Relaxed structures from a DFT study of a vacancy of Si in SiC (F-43m)

They can include metastable forms and reference structures, such as a clean host or a free molecule. Learned potentials proposed many of the starting structures, and made any amorphous part.

The perfect supercell (108 C and 108 Si atoms), relaxed in DD-r2SCAN:
216
Lattice="0 13.0701 0 -13.0701 0 0 0 0 13.0701" pbc="T T T"
Si -8.713 0 0
Si -4.357 0 0
Si 0 0 0
Si -10.892 2.178 0
Si -6.535 2.178 0
Si -2.178 2.178 0
Si -8.713 4.357 0
Si -4.357 4.357 0
Si 0 4.357 0
Si -10.892 6.535 0
Si -6.535 6.535 0
Si -2.178 6.535 0
Si -8.713 8.713 0
Si -4.357 8.713 0
Si 0 8.713 0
Si -10.892 10.892 0
Si -6.535 10.892 0
Si -2.178 10.892 0
C -11.981 1.089 1.089
C -7.624 1.089 1.089
C -3.268 1.089 1.089
C -9.803 3.268 1.089
C -5.446 3.268 1.089
C -1.089 3.268 1.089
C -11.981 5.446 1.089
C -7.624 5.446 1.089
C -3.268 5.446 1.089
C -9.803 7.624 1.089
C -5.446 7.624 1.089
C -1.089 7.624 1.089
C -11.981 9.803 1.089
C -7.624 9.803 1.089
C -3.268 9.803 1.089
C -9.803 11.981 1.089
C -5.446 11.981 1.089
C -1.089 11.981 1.089
Si -10.892 0 2.178
Si -6.535 0 2.178
Si -2.178 0 2.178
Si -8.713 2.178 2.178
Si -4.357 2.178 2.178
Si 0 2.178 2.178
Si -10.892 4.357 2.178
Si -6.535 4.357 2.178
Si -2.178 4.357 2.178
Si -8.713 6.535 2.178
Si -4.357 6.535 2.178
Si 0 6.535 2.178
Si -10.892 8.713 2.178
Si -6.535 8.713 2.178
Si -2.178 8.713 2.178
Si -8.713 10.892 2.178
Si -4.357 10.892 2.178
Si 0 10.892 2.178
C -9.803 1.089 3.268
C -5.446 1.089 3.268
C -1.089 1.089 3.268
C -11.981 3.268 3.268
C -7.624 3.268 3.268
C -3.268 3.268 3.268
C -9.803 5.446 3.268
C -5.446 5.446 3.268
C -1.089 5.446 3.268
C -11.981 7.624 3.268
C -7.624 7.624 3.268
C -3.268 7.624 3.268
C -9.803 9.803 3.268
C -5.446 9.803 3.268
C -1.089 9.803 3.268
C -11.981 11.981 3.268
C -7.624 11.981 3.268
C -3.268 11.981 3.268
Si -8.713 0 4.357
Si -4.357 0 4.357
Si 0 0 4.357
Si -10.892 2.178 4.357
Si -6.535 2.178 4.357
Si -2.178 2.178 4.357
Si -8.713 4.357 4.357
Si -4.357 4.357 4.357
Si 0 4.357 4.357
Si -10.892 6.535 4.357
Si -6.535 6.535 4.357
Si -2.178 6.535 4.357
Si -8.713 8.713 4.357
Si -4.357 8.713 4.357
Si 0 8.713 4.357
Si -10.892 10.892 4.357
Si -6.535 10.892 4.357
Si -2.178 10.892 4.357
C -11.981 1.089 5.446
C -7.624 1.089 5.446
C -3.268 1.089 5.446
C -9.803 3.268 5.446
C -5.446 3.268 5.446
C -1.089 3.268 5.446
C -11.981 5.446 5.446
C -7.624 5.446 5.446
C -3.268 5.446 5.446
C -9.803 7.624 5.446
C -5.446 7.624 5.446
C -1.089 7.624 5.446
C -11.981 9.803 5.446
C -7.624 9.803 5.446
C -3.268 9.803 5.446
C -9.803 11.981 5.446
C -5.446 11.981 5.446
C -1.089 11.981 5.446
Si -10.892 0 6.535
Si -6.535 0 6.535
Si -2.178 0 6.535
Si -8.713 2.178 6.535
Si -4.357 2.178 6.535
Si 0 2.178 6.535
Si -10.892 4.357 6.535
Si -6.535 4.357 6.535
Si -2.178 4.357 6.535
Si -8.713 6.535 6.535
Si -4.357 6.535 6.535
Si 0 6.535 6.535
Si -10.892 8.713 6.535
Si -6.535 8.713 6.535
Si -2.178 8.713 6.535
Si -8.713 10.892 6.535
Si -4.357 10.892 6.535
Si 0 10.892 6.535
C -9.803 1.089 7.624
C -5.446 1.089 7.624
C -1.089 1.089 7.624
C -11.981 3.268 7.624
C -7.624 3.268 7.624
C -3.268 3.268 7.624
C -9.803 5.446 7.624
C -5.446 5.446 7.624
C -1.089 5.446 7.624
C -11.981 7.624 7.624
C -7.624 7.624 7.624
C -3.268 7.624 7.624
C -9.803 9.803 7.624
C -5.446 9.803 7.624
C -1.089 9.803 7.624
C -11.981 11.981 7.624
C -7.624 11.981 7.624
C -3.268 11.981 7.624
Si -8.713 0 8.713
Si -4.357 0 8.713
Si 0 0 8.713
Si -10.892 2.178 8.713
Si -6.535 2.178 8.713
Si -2.178 2.178 8.713
Si -8.713 4.357 8.713
Si -4.357 4.357 8.713
Si 0 4.357 8.713
Si -10.892 6.535 8.713
Si -6.535 6.535 8.713
Si -2.178 6.535 8.713
Si -8.713 8.713 8.713
Si -4.357 8.713 8.713
Si 0 8.713 8.713
Si -10.892 10.892 8.713
Si -6.535 10.892 8.713
Si -2.178 10.892 8.713
C -11.981 1.089 9.803
C -7.624 1.089 9.803
C -3.268 1.089 9.803
C -9.803 3.268 9.803
C -5.446 3.268 9.803
C -1.089 3.268 9.803
C -11.981 5.446 9.803
C -7.624 5.446 9.803
C -3.268 5.446 9.803
C -9.803 7.624 9.803
C -5.446 7.624 9.803
C -1.089 7.624 9.803
C -11.981 9.803 9.803
C -7.624 9.803 9.803
C -3.268 9.803 9.803
C -9.803 11.981 9.803
C -5.446 11.981 9.803
C -1.089 11.981 9.803
Si -10.892 0 10.892
Si -6.535 0 10.892
Si -2.178 0 10.892
Si -8.713 2.178 10.892
Si -4.357 2.178 10.892
Si 0 2.178 10.892
Si -10.892 4.357 10.892
Si -6.535 4.357 10.892
Si -2.178 4.357 10.892
Si -8.713 6.535 10.892
Si -4.357 6.535 10.892
Si 0 6.535 10.892
Si -10.892 8.713 10.892
Si -6.535 8.713 10.892
Si -2.178 8.713 10.892
Si -8.713 10.892 10.892
Si -4.357 10.892 10.892
Si 0 10.892 10.892
C -9.803 1.089 11.981
C -5.446 1.089 11.981
C -1.089 1.089 11.981
C -11.981 3.268 11.981
C -7.624 3.268 11.981
C -3.268 3.268 11.981
C -9.803 5.446 11.981
C -5.446 5.446 11.981
C -1.089 5.446 11.981
C -11.981 7.624 11.981
C -7.624 7.624 11.981
C -3.268 7.624 11.981
C -9.803 9.803 11.981
C -5.446 9.803 11.981
C -1.089 9.803 11.981
C -11.981 11.981 11.981
C -7.624 11.981 11.981
C -3.268 11.981 11.981

The perfect supercell (108 C and 108 Si atoms), relaxed in HISS:
216
Lattice="0 13.0701 0 -13.0701 0 0 0 0 13.0701" pbc="T T T"
Si -8.713 0 0
Si -4.357 0 0
Si 0 0 0
Si -10.892 2.178 0
Si -6.535 2.178 0
Si -2.178 2.178 0
Si -8.713 4.357 0
Si -4.357 4.357 0
Si 0 4.357 0
Si -10.892 6.535 0
Si -6.535 6.535 0
Si -2.178 6.535 0
Si -8.713 8.713 0
Si -4.357 8.713 0
Si 0 8.713 0
Si -10.892 10.892 0
Si -6.535 10.892 0
Si -2.178 10.892 0
C -11.981 1.089 1.089
C -7.624 1.089 1.089
C -3.268 1.089 1.089
C -9.803 3.268 1.089
C -5.446 3.268 1.089
C -1.089 3.268 1.089
C -11.981 5.446 1.089
C -7.624 5.446 1.089
C -3.268 5.446 1.089
C -9.803 7.624 1.089
C -5.446 7.624 1.089
C -1.089 7.624 1.089
C -11.981 9.803 1.089
C -7.624 9.803 1.089
C -3.268 9.803 1.089
C -9.803 11.981 1.089
C -5.446 11.981 1.089
C -1.089 11.981 1.089
Si -10.892 0 2.178
Si -6.535 0 2.178
Si -2.178 0 2.178
Si -8.713 2.178 2.178
Si -4.357 2.178 2.178
Si 0 2.178 2.178
Si -10.892 4.357 2.178
Si -6.535 4.357 2.178
Si -2.178 4.357 2.178
Si -8.713 6.535 2.178
Si -4.357 6.535 2.178
Si 0 6.535 2.178
Si -10.892 8.713 2.178
Si -6.535 8.713 2.178
Si -2.178 8.713 2.178
Si -8.713 10.892 2.178
Si -4.357 10.892 2.178
Si 0 10.892 2.178
C -9.803 1.089 3.268
C -5.446 1.089 3.268
C -1.089 1.089 3.268
C -11.981 3.268 3.268
C -7.624 3.268 3.268
C -3.268 3.268 3.268
C -9.803 5.446 3.268
C -5.446 5.446 3.268
C -1.089 5.446 3.268
C -11.981 7.624 3.268
C -7.624 7.624 3.268
C -3.268 7.624 3.268
C -9.803 9.803 3.268
C -5.446 9.803 3.268
C -1.089 9.803 3.268
C -11.981 11.981 3.268
C -7.624 11.981 3.268
C -3.268 11.981 3.268
Si -8.713 0 4.357
Si -4.357 0 4.357
Si 0 0 4.357
Si -10.892 2.178 4.357
Si -6.535 2.178 4.357
Si -2.178 2.178 4.357
Si -8.713 4.357 4.357
Si -4.357 4.357 4.357
Si 0 4.357 4.357
Si -10.892 6.535 4.357
Si -6.535 6.535 4.357
Si -2.178 6.535 4.357
Si -8.713 8.713 4.357
Si -4.357 8.713 4.357
Si 0 8.713 4.357
Si -10.892 10.892 4.357
Si -6.535 10.892 4.357
Si -2.178 10.892 4.357
C -11.981 1.089 5.446
C -7.624 1.089 5.446
C -3.268 1.089 5.446
C -9.803 3.268 5.446
C -5.446 3.268 5.446
C -1.089 3.268 5.446
C -11.981 5.446 5.446
C -7.624 5.446 5.446
C -3.268 5.446 5.446
C -9.803 7.624 5.446
C -5.446 7.624 5.446
C -1.089 7.624 5.446
C -11.981 9.803 5.446
C -7.624 9.803 5.446
C -3.268 9.803 5.446
C -9.803 11.981 5.446
C -5.446 11.981 5.446
C -1.089 11.981 5.446
Si -10.892 0 6.535
Si -6.535 0 6.535
Si -2.178 0 6.535
Si -8.713 2.178 6.535
Si -4.357 2.178 6.535
Si 0 2.178 6.535
Si -10.892 4.357 6.535
Si -6.535 4.357 6.535
Si -2.178 4.357 6.535
Si -8.713 6.535 6.535
Si -4.357 6.535 6.535
Si 0 6.535 6.535
Si -10.892 8.713 6.535
Si -6.535 8.713 6.535
Si -2.178 8.713 6.535
Si -8.713 10.892 6.535
Si -4.357 10.892 6.535
Si 0 10.892 6.535
C -9.803 1.089 7.624
C -5.446 1.089 7.624
C -1.089 1.089 7.624
C -11.981 3.268 7.624
C -7.624 3.268 7.624
C -3.268 3.268 7.624
C -9.803 5.446 7.624
C -5.446 5.446 7.624
C -1.089 5.446 7.624
C -11.981 7.624 7.624
C -7.624 7.624 7.624
C -3.268 7.624 7.624
C -9.803 9.803 7.624
C -5.446 9.803 7.624
C -1.089 9.803 7.624
C -11.981 11.981 7.624
C -7.624 11.981 7.624
C -3.268 11.981 7.624
Si -8.713 0 8.713
Si -4.357 0 8.713
Si 0 0 8.713
Si -10.892 2.178 8.713
Si -6.535 2.178 8.713
Si -2.178 2.178 8.713
Si -8.713 4.357 8.713
Si -4.357 4.357 8.713
Si 0 4.357 8.713
Si -10.892 6.535 8.713
Si -6.535 6.535 8.713
Si -2.178 6.535 8.713
Si -8.713 8.713 8.713
Si -4.357 8.713 8.713
Si 0 8.713 8.713
Si -10.892 10.892 8.713
Si -6.535 10.892 8.713
Si -2.178 10.892 8.713
C -11.981 1.089 9.803
C -7.624 1.089 9.803
C -3.268 1.089 9.803
C -9.803 3.268 9.803
C -5.446 3.268 9.803
C -1.089 3.268 9.803
C -11.981 5.446 9.803
C -7.624 5.446 9.803
C -3.268 5.446 9.803
C -9.803 7.624 9.803
C -5.446 7.624 9.803
C -1.089 7.624 9.803
C -11.981 9.803 9.803
C -7.624 9.803 9.803
C -3.268 9.803 9.803
C -9.803 11.981 9.803
C -5.446 11.981 9.803
C -1.089 11.981 9.803
Si -10.892 0 10.892
Si -6.535 0 10.892
Si -2.178 0 10.892
Si -8.713 2.178 10.892
Si -4.357 2.178 10.892
Si 0 2.178 10.892
Si -10.892 4.357 10.892
Si -6.535 4.357 10.892
Si -2.178 4.357 10.892
Si -8.713 6.535 10.892
Si -4.357 6.535 10.892
Si 0 6.535 10.892
Si -10.892 8.713 10.892
Si -6.535 8.713 10.892
Si -2.178 8.713 10.892
Si -8.713 10.892 10.892
Si -4.357 10.892 10.892
Si 0 10.892 10.892
C -9.803 1.089 11.981
C -5.446 1.089 11.981
C -1.089 1.089 11.981
C -11.981 3.268 11.981
C -7.624 3.268 11.981
C -3.268 3.268 11.981
C -9.803 5.446 11.981
C -5.446 5.446 11.981
C -1.089 5.446 11.981
C -11.981 7.624 11.981
C -7.624 7.624 11.981
C -3.268 7.624 11.981
C -9.803 9.803 11.981
C -5.446 9.803 11.981
C -1.089 9.803 11.981
C -11.981 11.981 11.981
C -7.624 11.981 11.981
C -3.268 11.981 11.981

The perfect supercell (108 C and 108 Si atoms), relaxed in r2SCAN:
216
Lattice="0 13.0701 0 -13.0701 0 0 0 0 13.0701" pbc="T T T"
Si -8.713 0 0
Si -4.357 0 0
Si 0 0 0
Si -10.892 2.178 0
Si -6.535 2.178 0
Si -2.178 2.178 0
Si -8.713 4.357 0
Si -4.357 4.357 0
Si 0 4.357 0
Si -10.892 6.535 0
Si -6.535 6.535 0
Si -2.178 6.535 0
Si -8.713 8.713 0
Si -4.357 8.713 0
Si 0 8.713 0
Si -10.892 10.892 0
Si -6.535 10.892 0
Si -2.178 10.892 0
C -11.981 1.089 1.089
C -7.624 1.089 1.089
C -3.268 1.089 1.089
C -9.803 3.268 1.089
C -5.446 3.268 1.089
C -1.089 3.268 1.089
C -11.981 5.446 1.089
C -7.624 5.446 1.089
C -3.268 5.446 1.089
C -9.803 7.624 1.089
C -5.446 7.624 1.089
C -1.089 7.624 1.089
C -11.981 9.803 1.089
C -7.624 9.803 1.089
C -3.268 9.803 1.089
C -9.803 11.981 1.089
C -5.446 11.981 1.089
C -1.089 11.981 1.089
Si -10.892 0 2.178
Si -6.535 0 2.178
Si -2.178 0 2.178
Si -8.713 2.178 2.178
Si -4.357 2.178 2.178
Si 0 2.178 2.178
Si -10.892 4.357 2.178
Si -6.535 4.357 2.178
Si -2.178 4.357 2.178
Si -8.713 6.535 2.178
Si -4.357 6.535 2.178
Si 0 6.535 2.178
Si -10.892 8.713 2.178
Si -6.535 8.713 2.178
Si -2.178 8.713 2.178
Si -8.713 10.892 2.178
Si -4.357 10.892 2.178
Si 0 10.892 2.178
C -9.803 1.089 3.268
C -5.446 1.089 3.268
C -1.089 1.089 3.268
C -11.981 3.268 3.268
C -7.624 3.268 3.268
C -3.268 3.268 3.268
C -9.803 5.446 3.268
C -5.446 5.446 3.268
C -1.089 5.446 3.268
C -11.981 7.624 3.268
C -7.624 7.624 3.268
C -3.268 7.624 3.268
C -9.803 9.803 3.268
C -5.446 9.803 3.268
C -1.089 9.803 3.268
C -11.981 11.981 3.268
C -7.624 11.981 3.268
C -3.268 11.981 3.268
Si -8.713 0 4.357
Si -4.357 0 4.357
Si 0 0 4.357
Si -10.892 2.178 4.357
Si -6.535 2.178 4.357
Si -2.178 2.178 4.357
Si -8.713 4.357 4.357
Si -4.357 4.357 4.357
Si 0 4.357 4.357
Si -10.892 6.535 4.357
Si -6.535 6.535 4.357
Si -2.178 6.535 4.357
Si -8.713 8.713 4.357
Si -4.357 8.713 4.357
Si 0 8.713 4.357
Si -10.892 10.892 4.357
Si -6.535 10.892 4.357
Si -2.178 10.892 4.357
C -11.981 1.089 5.446
C -7.624 1.089 5.446
C -3.268 1.089 5.446
C -9.803 3.268 5.446
C -5.446 3.268 5.446
C -1.089 3.268 5.446
C -11.981 5.446 5.446
C -7.624 5.446 5.446
C -3.268 5.446 5.446
C -9.803 7.624 5.446
C -5.446 7.624 5.446
C -1.089 7.624 5.446
C -11.981 9.803 5.446
C -7.624 9.803 5.446
C -3.268 9.803 5.446
C -9.803 11.981 5.446
C -5.446 11.981 5.446
C -1.089 11.981 5.446
Si -10.892 0 6.535
Si -6.535 0 6.535
Si -2.178 0 6.535
Si -8.713 2.178 6.535
Si -4.357 2.178 6.535
Si 0 2.178 6.535
Si -10.892 4.357 6.535
Si -6.535 4.357 6.535
Si -2.178 4.357 6.535
Si -8.713 6.535 6.535
Si -4.357 6.535 6.535
Si 0 6.535 6.535
Si -10.892 8.713 6.535
Si -6.535 8.713 6.535
Si -2.178 8.713 6.535
Si -8.713 10.892 6.535
Si -4.357 10.892 6.535
Si 0 10.892 6.535
C -9.803 1.089 7.624
C -5.446 1.089 7.624
C -1.089 1.089 7.624
C -11.981 3.268 7.624
C -7.624 3.268 7.624
C -3.268 3.268 7.624
C -9.803 5.446 7.624
C -5.446 5.446 7.624
C -1.089 5.446 7.624
C -11.981 7.624 7.624
C -7.624 7.624 7.624
C -3.268 7.624 7.624
C -9.803 9.803 7.624
C -5.446 9.803 7.624
C -1.089 9.803 7.624
C -11.981 11.981 7.624
C -7.624 11.981 7.624
C -3.268 11.981 7.624
Si -8.713 0 8.713
Si -4.357 0 8.713
Si 0 0 8.713
Si -10.892 2.178 8.713
Si -6.535 2.178 8.713
Si -2.178 2.178 8.713
Si -8.713 4.357 8.713
Si -4.357 4.357 8.713
Si 0 4.357 8.713
Si -10.892 6.535 8.713
Si -6.535 6.535 8.713
Si -2.178 6.535 8.713
Si -8.713 8.713 8.713
Si -4.357 8.713 8.713
Si 0 8.713 8.713
Si -10.892 10.892 8.713
Si -6.535 10.892 8.713
Si -2.178 10.892 8.713
C -11.981 1.089 9.803
C -7.624 1.089 9.803
C -3.268 1.089 9.803
C -9.803 3.268 9.803
C -5.446 3.268 9.803
C -1.089 3.268 9.803
C -11.981 5.446 9.803
C -7.624 5.446 9.803
C -3.268 5.446 9.803
C -9.803 7.624 9.803
C -5.446 7.624 9.803
C -1.089 7.624 9.803
C -11.981 9.803 9.803
C -7.624 9.803 9.803
C -3.268 9.803 9.803
C -9.803 11.981 9.803
C -5.446 11.981 9.803
C -1.089 11.981 9.803
Si -10.892 0 10.892
Si -6.535 0 10.892
Si -2.178 0 10.892
Si -8.713 2.178 10.892
Si -4.357 2.178 10.892
Si 0 2.178 10.892
Si -10.892 4.357 10.892
Si -6.535 4.357 10.892
Si -2.178 4.357 10.892
Si -8.713 6.535 10.892
Si -4.357 6.535 10.892
Si 0 6.535 10.892
Si -10.892 8.713 10.892
Si -6.535 8.713 10.892
Si -2.178 8.713 10.892
Si -8.713 10.892 10.892
Si -4.357 10.892 10.892
Si 0 10.892 10.892
C -9.803 1.089 11.981
C -5.446 1.089 11.981
C -1.089 1.089 11.981
C -11.981 3.268 11.981
C -7.624 3.268 11.981
C -3.268 3.268 11.981
C -9.803 5.446 11.981
C -5.446 5.446 11.981
C -1.089 5.446 11.981
C -11.981 7.624 11.981
C -7.624 7.624 11.981
C -3.268 7.624 11.981
C -9.803 9.803 11.981
C -5.446 9.803 11.981
C -1.089 9.803 11.981
C -11.981 11.981 11.981
C -7.624 11.981 11.981
C -3.268 11.981 11.981

The perfect supercell (45 C and 45 Si atoms), relaxed in HSE06:
90
Lattice="6.535 6.535 -4.3567 -6.535 4.3567 -6.535 -6.535 4.3567 6.535" pbc="T T T"
C -1.089 9.803 -9.803
Si 0 8.713 -8.713
Si -2.178 10.892 -8.713
C -1.089 7.624 -7.624
C -3.268 9.803 -7.624
C 1.089 9.803 -7.624
Si -4.357 6.535 -6.535
Si 0 6.535 -6.535
Si -2.178 8.713 -6.535
Si 2.178 8.713 -6.535
Si -4.357 10.892 -6.535
C -5.446 5.446 -5.446
C -1.089 5.446 -5.446
C -3.268 7.624 -5.446
C 1.089 7.624 -5.446
C -5.446 9.803 -5.446
C -1.089 9.803 -5.446
C -3.268 11.981 -5.446
C -5.446 14.159 -5.446
Si -4.357 4.357 -4.357
Si 0 4.357 -4.357
Si -6.535 6.535 -4.357
Si -2.178 6.535 -4.357
Si 2.178 6.535 -4.357
Si -4.357 8.713 -4.357
Si 0 8.713 -4.357
Si -6.535 10.892 -4.357
Si -2.178 10.892 -4.357
Si -4.357 13.07 -4.357
C -1.089 3.268 -3.268
C -7.624 5.446 -3.268
C -3.268 5.446 -3.268
C 1.089 5.446 -3.268
C -5.446 7.624 -3.268
C -1.089 7.624 -3.268
C 3.268 7.624 -3.268
C -7.624 9.803 -3.268
C -3.268 9.803 -3.268
C 1.089 9.803 -3.268
C -5.446 11.981 -3.268
Si 0 2.178 -2.178
Si -6.535 4.357 -2.178
Si -2.178 4.357 -2.178
Si 2.178 4.357 -2.178
Si -8.713 6.535 -2.178
Si -4.357 6.535 -2.178
Si 0 6.535 -2.178
Si -6.535 8.713 -2.178
Si -2.178 8.713 -2.178
Si 2.178 8.713 -2.178
Si -8.713 10.892 -2.178
Si -4.357 10.892 -2.178
C -1.089 1.089 -1.089
C -3.268 3.268 -1.089
C 1.089 3.268 -1.089
C -5.446 5.446 -1.089
C -1.089 5.446 -1.089
C -7.624 7.624 -1.089
C -3.268 7.624 -1.089
C 1.089 7.624 -1.089
C -9.803 9.803 -1.089
C -5.446 9.803 -1.089
C -1.089 9.803 -1.089
C -3.268 11.981 -1.089
Si 0 0 0
Si -2.178 2.178 0
Si -4.357 4.357 0
Si 0 4.357 0
Si -6.535 6.535 0
Si -2.178 6.535 0
Si -8.713 8.713 0
Si -4.357 8.713 0
Si 0 8.713 0
Si -2.178 10.892 0
C -1.089 3.268 1.089
C -7.624 5.446 1.089
C -3.268 5.446 1.089
C -9.803 7.624 1.089
C -5.446 7.624 1.089
C -1.089 7.624 1.089
C -3.268 9.803 1.089
Si -6.535 4.357 2.178
Si -2.178 4.357 2.178
Si -8.713 6.535 2.178
Si -4.357 6.535 2.178
Si -2.178 8.713 2.178
C -3.268 3.268 3.268
C -5.446 5.446 3.268
C -3.268 7.624 3.268
Si -4.357 4.357 4.357
